Relaxed structures from a DFT study of interstitial H in amorphous InGaZnO4 (cooled at 270 K/ps)

They can include metastable forms and reference structures, such as a clean host or a free molecule. Learned potentials proposed many of the starting structures, and made any amorphous part.

A periodic cell (24 Ga, 1 H, 24 In, 96 O and 24 Zn atoms, charge +1), relaxed in r2SCAN:
169
Lattice="13.0541 0 0 0 13.0541 0 0 0 13.0541" pbc="T T T"
O 11.211 4.286 0.23
O 9.756 2 0.328
O 4.347 11.84 0.281
In 4.719 6.855 0.409
O 10.009 11.782 0.519
O 7.191 10.32 0.665
O 9.668 8.214 0.782
Zn 3.777 3.447 1.038
Zn 6.742 4.632 1.034
In 2.519 12.673 1.041
O 0.028 2.404 1.094
O 0.32 12.197 1.074
O 2.212 10.006 1.196
Ga 11.244 2.706 1.278
O 4.742 9.207 1.275
Zn 9.453 0.347 1.409
O 8.792 4.903 1.396
In 9.108 10.133 1.394
Ga 0.443 10.169 1.584
Zn 6.663 1.72 1.742
O 3.077 1.597 1.78
O 6.256 6.35 1.755
Zn 12.343 6.973 1.75
O 3.045 6.995 1.871
In 5.562 11.095 1.932
O 5.675 3.344 2.047
O 0.435 5.228 1.996
Zn 9.399 6.696 1.981
Ga 3.181 8.812 2.231
O 12.971 8.609 2.445
O 5.777 0.132 2.506
O 11.077 0.639 2.59
O 8.306 1.241 2.699
In 1.45 2.51 2.699
O 2.885 4.177 2.736
Ga 12.596 12.759 2.703
Ga 2.046 5.816 2.81
O 3.233 12.051 2.911
O 10.985 3.316 3.019
O 11.048 6.436 3.139
Zn 9.145 4.229 3.152
O 9.987 9.976 3.24
O 0.056 11.066 3.348
Zn 4.113 0.699 3.422
Ga 6.63 6.447 3.519
O 6.859 10.931 3.608
Zn 4.674 3.856 3.654
O 8.444 6.147 3.743
O 0.742 0.652 3.784
In 12.393 4.783 3.826
O 3.275 8.844 4.013
In 11.914 9.32 4.058
Zn 1.806 12.006 4.148
In 7.069 0.012 4.196
In 9.958 1.56 4.194
O 6.279 8.061 4.277
O 5.226 5.582 4.432
O 1.075 6.2 4.353
O 3.999 2.26 4.635
O 0.759 3.245 4.603
O 9.072 12.66 4.665
O 9.074 3.378 4.849
Ga 9.454 10.886 4.751
Ga 6.66 9.707 4.958
In 9.998 6.513 5.154
In 4.46 7.541 5.252
O 5.135 12.831 5.341
Zn 13.04 1.602 5.439
O 6.893 1.859 5.438
Zn 2.301 9.67 5.446
O 0.438 8.957 5.545
O 11.466 5.114 5.641
O 11.144 10.933 5.601
O 10.871 8.345 5.665
Ga 1.188 7.239 5.846
O 8.258 9.99 5.844
O 2.378 11.508 5.915
O 11.22 1.449 5.965
In 2.533 3.07 6.001
O 5.173 9.692 6.061
Ga 5.289 1.411 6.219
Ga 7.881 3.221 6.211
O 3.169 5.056 6.299
Zn 5.022 4.877 6.453
O 2.783 7.991 6.456
Zn 4.398 11.498 6.527
Zn 10.792 12.543 6.581
O 6.812 4.555 6.802
Zn 12.099 9.669 6.783
O 1.385 1.293 6.864
O 8.941 6.91 6.894
Zn 9.335 8.781 6.938
O 4.28 2.588 7.242
O 5.333 6.941 7.194
Zn 1.129 12.382 7.155
O 9.258 0.381 7.306
In 12.451 4.744 7.354
O 0.716 6.464 7.456
Ga 10.339 1.852 7.794
O 8.933 3.12 7.81
O 1.246 3.742 7.783
O 12.321 12.268 7.765
O 6.017 0.646 7.915
In 7.256 6.375 7.861
Zn 2.414 5.367 8.043
H 2.852 8.099 7.978
In 5.142 8.873 8.066
Zn 7.753 12.997 8.27
O 11.698 3.056 8.395
O 4.677 10.868 8.401
Ga 1.28 2.095 8.61
O 12.65 9.237 8.57
O 9.749 9.746 8.643
O 1.94 11.721 8.736
O 7.075 8.46 8.768
O 3.124 8.425 8.913
In 4.788 1.742 9.123
Zn 12.886 7.253 9.087
O 11.801 5.699 9.161
O 10.557 0.916 9.5
Ga 8.47 3.678 9.512
Ga 8.12 9.768 9.527
In 1.607 9.866 9.513
O 7.392 11.475 9.475
Ga 12.076 12.93 9.477
O 7.519 5.231 9.585
O 2.793 2.028 9.738
Ga 11.252 9.812 9.68
O 0.51 0.928 9.846
O 2.9 5.474 9.858
Ga 5.569 11.441 9.872
Ga 11.629 4.09 10.002
O 7.98 2.076 10.404
In 2.472 12.805 10.41
O 11.816 11.362 10.483
O 4.699 12.98 10.48
O 5.253 3.07 10.617
Zn 2.79 7.203 10.581
O 0.906 8.081 10.559
O 9.963 3.747 10.755
O 11.18 8.513 11.024
O 12.977 3.653 11.118
In 3.457 4.01 11.184
O 5.497 10.161 11.242
O 2.289 10.813 11.23
Zn 7.318 6.073 11.318
O 8.444 9.241 11.306
In 9.993 1.622 11.354
Ga 6.735 2.712 11.64
O 9.259 6.25 11.79
O 11.857 0.728 11.963
Ga 9.676 7.979 11.993
Ga 12.808 8.332 11.999
In 0.612 1.873 12.062
O 6.369 7.465 12.19
O 3.44 7.891 12.166
Ga 6.782 9.25 12.245
O 2.166 0.545 12.273
O 7.551 4.227 12.301
Zn 5.179 0.151 12.365
In 3.66 9.929 12.484
In 11.861 11.811 12.578
O 2.048 3.585 12.677
Ga 9.484 4.628 12.683
O 6.419 1.418 12.87
O 4.559 4.805 12.853
O 12.735 6.786 12.918
In 0.223 4.742 12.953
O 12.604 9.87 12.995

A periodic cell (24 Ga, 1 H, 24 In, 96 O and 24 Zn atoms, charge +1), relaxed in HSE06:
169
Lattice="13.0541 0 0 0 13.0541 0 0 0 13.0541" pbc="T T T"
O 11.209 4.303 0.244
O 9.809 2.003 0.339
O 4.334 11.852 0.289
In 4.697 6.837 0.377
O 10.025 11.782 0.518
O 7.21 10.316 0.667
O 9.674 8.223 0.789
Zn 3.741 3.461 0.97
Zn 6.74 4.631 1.036
In 2.506 12.677 1.043
O 0.059 2.425 1.148
O 0.308 12.201 1.087
O 2.205 10.029 1.196
Ga 11.279 2.732 1.298
O 4.748 9.252 1.262
Zn 9.483 0.362 1.412
O 8.78 4.912 1.398
In 9.126 10.141 1.381
Ga 0.437 10.186 1.581
O 3.062 1.61 1.681
Zn 6.646 1.723 1.738
O 6.223 6.348 1.735
Zn 12.306 6.997 1.738
O 3.04 7.043 1.846
In 5.587 11.112 1.906
O 5.66 3.353 2.037
O 0.39 5.292 1.975
Zn 9.379 6.703 1.989
Ga 3.197 8.848 2.212
O 12.907 8.645 2.428
O 5.765 0.137 2.524
O 11.075 0.629 2.629
O 2.848 4.248 2.61
O 8.294 1.226 2.696
Ga 12.607 12.777 2.716
In 1.551 2.505 2.785
Ga 2.01 5.865 2.752
O 3.21 12.1 2.914
O 10.976 3.324 3.03
O 11.021 6.422 3.14
Zn 9.162 4.248 3.16
O 9.978 10.018 3.233
Zn 4.101 0.747 3.371
O 0.06 11.078 3.353
Ga 6.614 6.465 3.49
Zn 4.58 3.906 3.59
O 6.858 10.949 3.586
O 8.42 6.154 3.75
O 0.739 0.662 3.805
In 12.398 4.782 3.815
O 3.283 8.902 3.988
In 11.896 9.36 4.053
In 7.074 0.012 4.182
In 9.945 1.558 4.196
O 6.279 8.095 4.211
Zn 1.802 12.034 4.162
O 1.089 6.202 4.329
O 3.687 2.329 4.403
O 5.189 5.627 4.398
O 0.729 3.27 4.601
O 9.058 12.676 4.689
O 9.052 3.358 4.842
Ga 9.452 10.909 4.753
Ga 6.672 9.722 4.926
In 10.002 6.527 5.141
In 4.478 7.623 5.209
Zn 13.024 1.644 5.438
Zn 2.247 9.645 5.419
O 5.236 12.769 5.427
O 6.909 1.827 5.499
O 0.413 8.925 5.535
O 11.477 5.146 5.63
O 10.846 8.364 5.639
O 11.139 10.934 5.601
Ga 1.182 7.215 5.828
O 8.255 9.992 5.821
O 2.366 11.479 5.917
O 11.205 1.454 5.965
In 2.571 2.961 6.044
O 5.191 9.66 6.043
Ga 7.887 3.223 6.22
O 3.219 4.907 6.367
Zn 5.066 4.983 6.372
O 2.787 7.954 6.41
Ga 5.514 1.185 6.472
Zn 4.349 11.426 6.499
Zn 10.831 12.551 6.584
O 6.815 4.552 6.801
Zn 12.083 9.637 6.775
O 1.342 1.294 6.893
O 8.935 6.909 6.872
Zn 9.311 8.783 6.93
O 5.382 6.963 7.139
O 4.231 2.245 7.223
Zn 1.148 12.392 7.187
In 12.443 4.739 7.339
O 9.303 0.354 7.36
O 0.719 6.448 7.436
Ga 10.345 1.854 7.799
O 8.927 3.107 7.821
O 1.211 3.731 7.787
O 12.335 12.254 7.787
In 7.278 6.357 7.861
H 2.872 8.091 7.949
Zn 2.396 5.329 8.041
In 5.176 8.86 8.051
O 6.166 0.649 8.153
O 11.684 3.069 8.39
O 4.746 10.848 8.384
Zn 7.909 12.978 8.474
Ga 1.266 2.11 8.64
O 12.644 9.237 8.57
O 9.743 9.724 8.655
O 1.988 11.682 8.734
O 7.082 8.44 8.777
O 3.143 8.429 8.869
O 11.809 5.694 9.142
Zn 12.89 7.247 9.067
In 4.734 1.703 9.191
O 10.579 0.939 9.529
Ga 8.482 3.669 9.526
In 1.617 9.837 9.495
Ga 12.077 12.93 9.486
O 7.534 5.224 9.58
Ga 8.126 9.732 9.557
O 7.415 11.441 9.57
Ga 11.251 9.814 9.682
O 0.543 0.888 9.836
O 2.769 2.149 9.781
O 2.92 5.493 9.843
Ga 5.574 11.435 9.878
Ga 11.632 4.099 9.994
O 8.026 2.073 10.438
In 2.413 12.745 10.436
O 0.91 8.076 10.54
O 11.789 11.368 10.488
O 4.629 12.944 10.482
O 5.26 3.047 10.63
Zn 2.806 7.213 10.57
O 9.974 3.763 10.757
O 11.181 8.522 11.029
O 12.936 3.633 11.143
In 3.437 4 11.135
O 2.269 10.766 11.223
Zn 7.321 6.067 11.321
O 8.438 9.211 11.326
O 5.493 10.173 11.264
In 10.049 1.658 11.376
Ga 6.749 2.699 11.641
O 9.255 6.254 11.806
O 11.895 0.73 11.968
Ga 9.688 7.975 12.004
Ga 12.818 8.345 11.985
In 0.627 1.895 12.125
O 6.354 7.462 12.185
O 3.451 7.912 12.154
O 2.131 0.514 12.266
O 7.555 4.218 12.304
Ga 6.772 9.243 12.259
Zn 5.147 0.164 12.357
In 3.66 9.941 12.486
O 2.023 3.616 12.632
In 11.865 11.818 12.577
Ga 9.483 4.638 12.697
O 4.529 4.815 12.796
O 6.412 1.406 12.862
O 12.729 6.802 12.897
In 0.21 4.762 12.95
O 12.63 9.888 12.972

A periodic cell (24 Ga, 24 In, 96 O and 24 Zn atoms), relaxed in r2SCAN:
168
Lattice="13.0541 0 0 0 13.0541 0 0 0 13.0541" pbc="T T T"
O 11.22 4.282 0.221
O 9.76 2.006 0.317
O 4.356 11.825 0.272
In 4.715 6.827 0.424
O 10.003 11.778 0.508
O 7.2 10.302 0.647
O 9.659 8.205 0.771
Zn 3.773 3.429 1.026
Zn 6.747 4.606 1.013
In 2.53 12.657 1.022
O 0.034 2.394 1.101
O 0.317 12.197 1.057
O 4.757 9.207 1.24
O 2.212 10.03 1.172
Ga 11.252 2.703 1.271
Zn 9.457 0.347 1.39
O 8.803 4.887 1.382
In 9.111 10.125 1.387
Ga 0.445 10.173 1.569
Zn 6.662 1.697 1.721
O 6.298 6.339 1.715
Zn 12.359 6.977 1.747
O 3.083 1.598 1.76
In 5.573 11.076 1.922
O 5.689 3.327 2.039
O 0.45 5.235 1.988
Zn 9.418 6.68 1.964
O 3.106 6.998 1.969
Ga 3.188 8.839 2.197
O 13.011 8.603 2.443
O 5.783 0.116 2.497
O 11.08 0.638 2.574
O 8.311 1.233 2.686
In 1.462 2.5 2.702
O 2.89 4.169 2.726
Ga 12.604 12.762 2.686
Ga 2.055 5.807 2.828
O 3.227 12.074 2.901
O 10.992 3.315 3.013
Zn 9.15 4.218 3.141
O 11.062 6.433 3.129
O 10.024 9.975 3.218
O 0.061 11.067 3.331
Zn 4.122 0.704 3.408
Ga 6.66 6.444 3.481
Zn 4.679 3.848 3.643
O 6.901 10.93 3.586
O 8.466 6.129 3.732
O 0.739 0.651 3.781
In 12.407 4.782 3.822
O 3.369 9.034 3.954
In 11.949 9.308 4.056
Zn 1.809 12 4.141
In 7.085 0.004 4.183
In 9.967 1.557 4.181
O 6.336 8.089 4.183
O 5.235 5.601 4.368
O 1.077 6.203 4.359
O 4.004 2.257 4.618
O 0.767 3.242 4.602
Ga 9.487 10.883 4.726
O 9.095 12.657 4.656
O 9.069 3.365 4.836
Ga 6.702 9.708 4.949
In 10.015 6.502 5.149
In 4.5 7.624 5.137
O 5.17 12.807 5.329
Zn 13.044 1.604 5.442
O 6.899 1.844 5.434
Zn 2.331 9.681 5.442
O 0.468 8.961 5.543
O 11.47 5.091 5.636
O 10.899 8.33 5.648
O 11.17 10.925 5.586
O 8.303 9.984 5.822
Ga 1.26 7.249 5.852
O 2.39 11.526 5.907
O 11.22 1.446 5.954
In 2.553 3.043 6.019
O 5.221 9.669 6.042
Ga 5.316 1.366 6.24
Ga 7.877 3.216 6.202
O 3.184 5.013 6.297
Zn 5.046 4.978 6.375
O 2.866 8.002 6.354
Zn 4.431 11.465 6.499
Zn 10.799 12.536 6.564
O 6.81 4.547 6.789
Zn 12.139 9.675 6.782
O 1.365 1.295 6.878
O 8.95 6.908 6.88
Zn 9.376 8.774 6.919
O 5.366 6.913 7.069
Zn 1.147 12.377 7.159
O 9.273 0.363 7.311
O 4.226 2.449 7.256
In 12.495 4.753 7.339
O 0.754 6.467 7.442
O 12.325 12.261 7.743
Ga 10.349 1.85 7.782
O 8.936 3.111 7.797
O 1.274 3.753 7.803
In 7.25 6.396 7.846
O 6.061 0.638 7.93
Zn 2.465 5.418 8.041
In 4.933 8.761 8.042
O 4.639 10.845 8.35
Zn 7.778 12.95 8.277
O 11.705 3.066 8.369
Ga 1.287 2.107 8.627
O 12.643 9.227 8.565
O 9.721 9.699 8.643
O 6.965 8.432 8.741
O 1.897 11.698 8.755
In 4.777 1.685 9.137
O 11.83 5.706 9.142
Zn 12.941 7.255 9.076
O 3.25 8.429 9.177
O 10.584 0.93 9.489
Ga 8.473 3.676 9.497
Ga 8.062 9.698 9.483
In 1.745 9.789 9.482
O 7.37 11.426 9.451
Ga 12.084 12.912 9.454
O 7.524 5.229 9.566
Ga 11.245 9.796 9.663
O 0.509 0.92 9.845
O 2.788 2.047 9.775
Ga 5.539 11.38 9.817
O 2.925 5.453 9.869
Ga 11.639 4.098 9.974
O 8.007 2.068 10.395
In 2.444 12.769 10.422
O 11.747 11.369 10.47
O 4.682 12.931 10.456
O 5.265 3.025 10.617
Zn 2.865 7.193 10.612
O 0.902 8.063 10.568
O 9.974 3.755 10.737
O 11.165 8.52 11.028
O 12.968 3.646 11.11
In 3.454 3.967 11.165
O 5.488 10.163 11.247
In 10.016 1.628 11.341
Zn 7.306 6.063 11.303
O 8.411 9.196 11.274
O 2.252 10.806 11.256
Ga 6.752 2.68 11.629
O 9.245 6.242 11.788
O 11.861 0.729 11.979
Ga 9.665 7.973 11.979
Ga 12.807 8.332 11.981
In 0.615 1.874 12.064
O 6.327 7.446 12.159
Ga 6.765 9.229 12.233
Zn 5.208 0.101 12.328
O 2.171 0.55 12.27
O 7.557 4.206 12.284
O 3.348 7.844 12.291
In 3.655 9.899 12.45
In 11.855 11.801 12.56
O 2.037 3.586 12.672
Ga 9.491 4.617 12.667
O 6.447 1.371 12.848
O 4.562 4.773 12.848
In 0.228 4.756 12.935
O 12.711 6.788 12.913
O 12.581 9.861 13

A periodic cell (24 Ga, 1 H, 24 In, 96 O and 24 Zn atoms, net moment 1 μB), relaxed in r2SCAN:
169
Lattice="13.0541 0 0 0 13.0541 0 0 0 13.0541" pbc="T T T"
O 9.769 2.124 0.278
O 4.317 11.847 0.288
In 4.688 6.793 0.42
O 9.943 11.861 0.393
O 7.184 10.312 0.61
O 9.594 8.228 0.746
Zn 3.789 3.442 1.025
Zn 6.848 4.574 1.036
O 0.325 12.237 1.041
In 2.526 12.745 1.04
O 4.735 9.239 1.244
O 2.167 10.035 1.185
Zn 9.401 0.422 1.299
O 0.114 2.22 1.288
Ga 11.358 2.655 1.255
O 8.913 4.885 1.306
In 9.122 10.181 1.302
Ga 0.408 10.246 1.613
O 3.124 1.668 1.672
Zn 6.557 1.696 1.725
O 6.287 6.295 1.686
Zn 12.268 7.095 1.835
Zn 9.354 6.714 1.925
In 5.597 11.086 1.888
O 0.409 5.389 1.997
O 3.099 7.043 1.965
O 5.693 3.373 2.081
Ga 3.171 8.877 2.207
O 5.715 0.118 2.542
O 11.028 0.677 2.49
O 12.977 8.691 2.52
O 8.252 1.222 2.641
O 2.848 4.285 2.647
Ga 12.62 12.91 2.628
In 1.643 2.495 2.917
Ga 2.012 5.906 2.859
O 3.121 12.134 2.936
O 10.989 3.339 2.951
Zn 9.199 4.268 3.101
O 10.973 6.375 3.094
O 10.005 10.054 3.143
O -0.001 11.181 3.333
Ga 6.59 6.431 3.464
Zn 4.097 0.651 3.556
Zn 4.548 3.873 3.641
O 6.886 10.937 3.59
O 8.396 6.114 3.676
O 0.688 0.71 3.848
In 12.387 4.799 3.805
O 3.312 9.032 3.973
In 9.935 1.584 4.1
O 6.269 8.091 4.138
In 11.921 9.419 4.138
In 7.077 0.013 4.165
Zn 1.697 12.041 4.18
O 3.544 2.312 4.417
O 5.163 5.611 4.363
O 1.047 6.325 4.395
O 0.682 3.332 4.66
Ga 9.4 10.889 4.653
O 9.076 12.688 4.668
O 9.023 3.368 4.773
Ga 6.675 9.686 4.941
In 9.943 6.508 5.103
In 4.455 7.636 5.151
O 5.188 12.804 5.382
Zn 12.974 1.689 5.493
O 6.895 1.826 5.489
O 10.866 8.287 5.534
Zn 2.353 9.759 5.465
O 11.396 5.093 5.601
O 0.45 9.151 5.646
O 11.067 10.919 5.57
O 8.282 9.965 5.786
O 11.129 1.44 5.912
Ga 1.179 7.398 5.881
O 2.416 11.609 5.914
O 5.201 9.645 6.047
In 2.498 2.963 6.188
Ga 7.875 3.25 6.173
O 3.196 4.927 6.344
Zn 5.043 4.98 6.364
O 2.835 8.061 6.405
Ga 5.514 1.185 6.49
Zn 4.4 11.413 6.503
Zn 10.695 12.57 6.455
O 6.815 4.582 6.754
O 8.92 6.957 6.861
Zn 9.499 8.813 6.853
Zn 12.364 10.188 6.912
O 1.21 1.402 6.965
O 5.333 6.905 7.059
O 4.233 2.253 7.233
Zn 1.269 12.563 7.229
In 12.477 4.811 7.27
O 9.237 0.346 7.367
O 0.709 6.546 7.442
O 12.312 12.128 7.624
Ga 10.32 1.855 7.737
O 8.904 3.107 7.781
In 7.242 6.421 7.846
O 1.225 3.849 7.854
Zn 2.421 5.501 8.013
In 4.84 8.697 8.084
O 6.106 0.588 8.16
O 11.677 3.076 8.238
O 4.615 10.786 8.359
Zn 7.856 12.919 8.471
O 12.606 9.254 8.601
O 9.665 9.7 8.625
O 1.901 11.585 8.713
O 6.878 8.395 8.781
Ga 1.008 2.404 9.007
O 11.818 5.684 9.139
Zn 12.84 7.285 9.071
In 4.636 1.66 9.206
O 3.191 8.326 9.29
Ga 12.083 12.835 9.337
O 10.659 0.943 9.45
Ga 8.466 3.667 9.487
Ga 8.011 9.646 9.472
In 1.69 9.713 9.496
O 7.333 11.382 9.529
O 7.528 5.222 9.562
O 0.551 0.723 9.741
Ga 11.172 9.803 9.661
O 3.039 5.482 9.802
Ga 5.487 11.361 9.828
O 2.712 2.25 9.859
Ga 11.658 4.038 9.89
O 8.045 2.043 10.399
In 2.309 12.679 10.43
O 11.691 11.387 10.451
O 4.543 12.887 10.452
O 5.257 2.987 10.641
O 0.109 3.289 10.592
O 0.8 8.048 10.616
O 10.014 3.732 10.697
Zn 2.689 7.095 10.735
O 11.097 8.553 11.029
In 3.395 3.95 11.133
In 10.058 1.619 11.314
Zn 7.317 6.015 11.332
O 8.358 9.141 11.26
O 5.422 10.152 11.265
O 2.125 10.751 11.283
Ga 6.759 2.645 11.624
H 1.729 6.005 11.782
O 9.275 6.183 11.785
O 11.877 0.804 12.049
Ga 9.623 7.931 11.971
Ga 12.71 8.412 12.013
O 2.166 0.571 12.244
In 0.615 1.933 12.227
O 6.309 7.408 12.167
Ga 6.717 9.203 12.222
Zn 5.105 0.141 12.305
O 7.569 4.165 12.284
O 3.35 7.875 12.299
In 3.597 9.935 12.474
In 11.85 11.855 12.542
O 1.894 3.646 12.646
Ga 9.605 4.536 12.626
O 6.412 1.341 12.846
O 4.46 4.76 12.812
In 0.336 5.026 12.945
O 11.454 4.133 13.047
O 12.456 6.904 12.974
O 12.502 9.92 13.051

A periodic cell (24 Ga, 1 H, 24 In, 96 O and 24 Zn atoms, net moment 1 μB), relaxed in HSE06:
169
Lattice="13.0541 0 0 0 13.0541 0 0 0 13.0541" pbc="T T T"
O 11.338 4.111 0.011
In 0.209 4.89 0.066
O 9.745 2.057 0.272
O 4.306 11.851 0.325
O 9.978 11.822 0.415
In 4.699 6.805 0.454
O 7.206 10.298 0.637
O 9.632 8.223 0.751
Zn 3.854 3.461 1.087
Zn 6.856 4.585 1.065
O 0.337 12.25 1.054
In 2.535 12.801 1.06
O 0.114 2.391 1.218
O 2.175 10.009 1.214
Zn 9.388 0.384 1.294
Ga 11.313 2.6 1.265
O 8.88 4.895 1.322
O 4.75 9.256 1.277
In 9.147 10.162 1.309
O 3.08 1.723 1.632
Ga 0.419 10.251 1.613
Zn 6.548 1.678 1.738
O 6.275 6.303 1.715
Zn 9.352 6.715 1.939
Zn 12.285 7.109 1.852
In 5.628 11.091 1.894
O 3.118 7.051 2.02
O 5.706 3.376 2.106
O 0.403 5.39 2.074
Ga 3.194 8.883 2.244
O 11.049 0.719 2.453
O 12.935 8.725 2.531
O 5.7 0.112 2.574
O 8.245 1.184 2.646
Ga 12.609 12.896 2.638
O 2.856 4.297 2.67
In 1.645 2.508 2.924
Ga 2.022 5.911 2.895
O 10.978 3.33 2.955
O 3.068 12.188 2.954
Zn 9.217 4.287 3.119
O 10.968 6.365 3.089
O 9.979 10.067 3.167
O 13.033 11.192 3.339
Ga 6.595 6.446 3.487
O 6.869 10.95 3.621
Zn 4.109 0.604 3.663
Zn 4.552 3.874 3.67
O 8.397 6.13 3.699
O 0.657 0.736 3.841
In 12.366 4.78 3.821
O 3.364 9.08 3.997
In 9.931 1.576 4.092
In 11.893 9.455 4.142
In 7.081 0.02 4.176
O 6.271 8.093 4.181
Zn 1.662 12.064 4.202
O 3.529 2.312 4.428
O 5.172 5.622 4.381
O 1.032 6.322 4.407
O 0.691 3.34 4.665
Ga 9.38 10.9 4.676
O 9.072 12.699 4.68
O 9.014 3.339 4.763
Ga 6.666 9.697 4.961
In 9.95 6.536 5.104
In 4.456 7.647 5.17
O 5.19 12.81 5.411
Zn 12.973 1.716 5.508
O 6.89 1.826 5.508
O 10.874 8.3 5.532
Zn 2.361 9.757 5.479
O 11.381 5.112 5.598
O 0.44 9.194 5.634
O 11.045 10.919 5.593
Ga 1.114 7.439 5.84
O 8.27 9.969 5.806
O 11.125 1.433 5.902
O 2.405 11.614 5.927
O 5.198 9.651 6.077
In 2.517 2.966 6.202
Ga 7.888 3.244 6.174
O 3.262 4.895 6.38
Zn 5.102 5.013 6.363
O 2.799 8.003 6.354
Ga 5.533 1.179 6.524
Zn 4.386 11.422 6.533
Zn 10.712 12.578 6.47
O 6.865 4.603 6.751
O 8.944 6.971 6.869
Zn 9.508 8.829 6.865
Zn 12.372 10.212 6.926
O 1.21 1.439 7.013
O 5.362 6.923 7.088
O 4.217 2.207 7.25
In 12.455 4.827 7.261
Zn 1.284 12.581 7.264
O 9.262 0.322 7.414
O 0.651 6.594 7.41
O 12.336 12.142 7.639
Ga 10.317 1.85 7.735
O 8.887 3.08 7.786
O 1.218 3.901 7.84
In 7.281 6.427 7.849
Zn 2.359 5.625 7.868
In 4.931 8.733 8.092
O 6.117 0.606 8.194
O 11.65 3.102 8.191
O 4.655 10.793 8.39
Zn 7.861 12.932 8.513
O 12.621 9.273 8.622
O 9.691 9.696 8.659
O 1.929 11.563 8.722
O 6.921 8.399 8.806
Ga 1.036 2.397 8.957
O 11.835 5.677 9.138
Zn 12.793 7.31 9.069
O 3.201 8.277 9.147
In 4.628 1.653 9.221
Ga 12.109 12.853 9.354
O 10.709 0.983 9.459
Ga 8.459 3.659 9.485
In 1.716 9.684 9.454
Ga 8.041 9.66 9.502
O 7.523 5.219 9.555
O 7.344 11.383 9.57
O 0.606 0.712 9.735
Ga 11.195 9.816 9.696
O 2.735 2.338 9.851
Ga 11.638 4.019 9.854
O 2.525 5.427 9.937
Ga 5.501 11.364 9.872
H 1.625 5.083 10.065
O 8.048 2.043 10.409
O 0.114 3.286 10.511
O 11.698 11.407 10.464
In 2.31 12.611 10.46
O 4.535 12.889 10.464
O 5.281 3.017 10.615
O 0.829 8.01 10.607
O 10.006 3.731 10.675
Zn 2.739 7.264 10.717
O 11.137 8.537 11.047
In 3.439 3.877 11.212
In 10.075 1.627 11.316
Zn 7.316 6.031 11.32
O 8.373 9.144 11.284
O 5.423 10.152 11.304
O 2.183 10.672 11.252
Ga 6.771 2.644 11.627
O 9.265 6.201 11.783
O 11.905 0.813 12.047
Ga 9.643 7.94 11.976
Ga 12.761 8.384 12.028
O 2.168 0.572 12.231
In 0.635 1.954 12.176
O 6.308 7.413 12.182
Ga 6.728 9.203 12.244
Zn 5.078 0.141 12.322
O 7.564 4.172 12.29
O 3.357 7.849 12.347
O 1.814 3.767 12.538
In 3.606 9.922 12.531
Ga 9.545 4.558 12.629
In 11.867 11.864 12.551
O 4.453 4.772 12.82
O 6.362 1.371 12.854
O 12.609 6.865 12.994
O 12.562 9.923 13.026
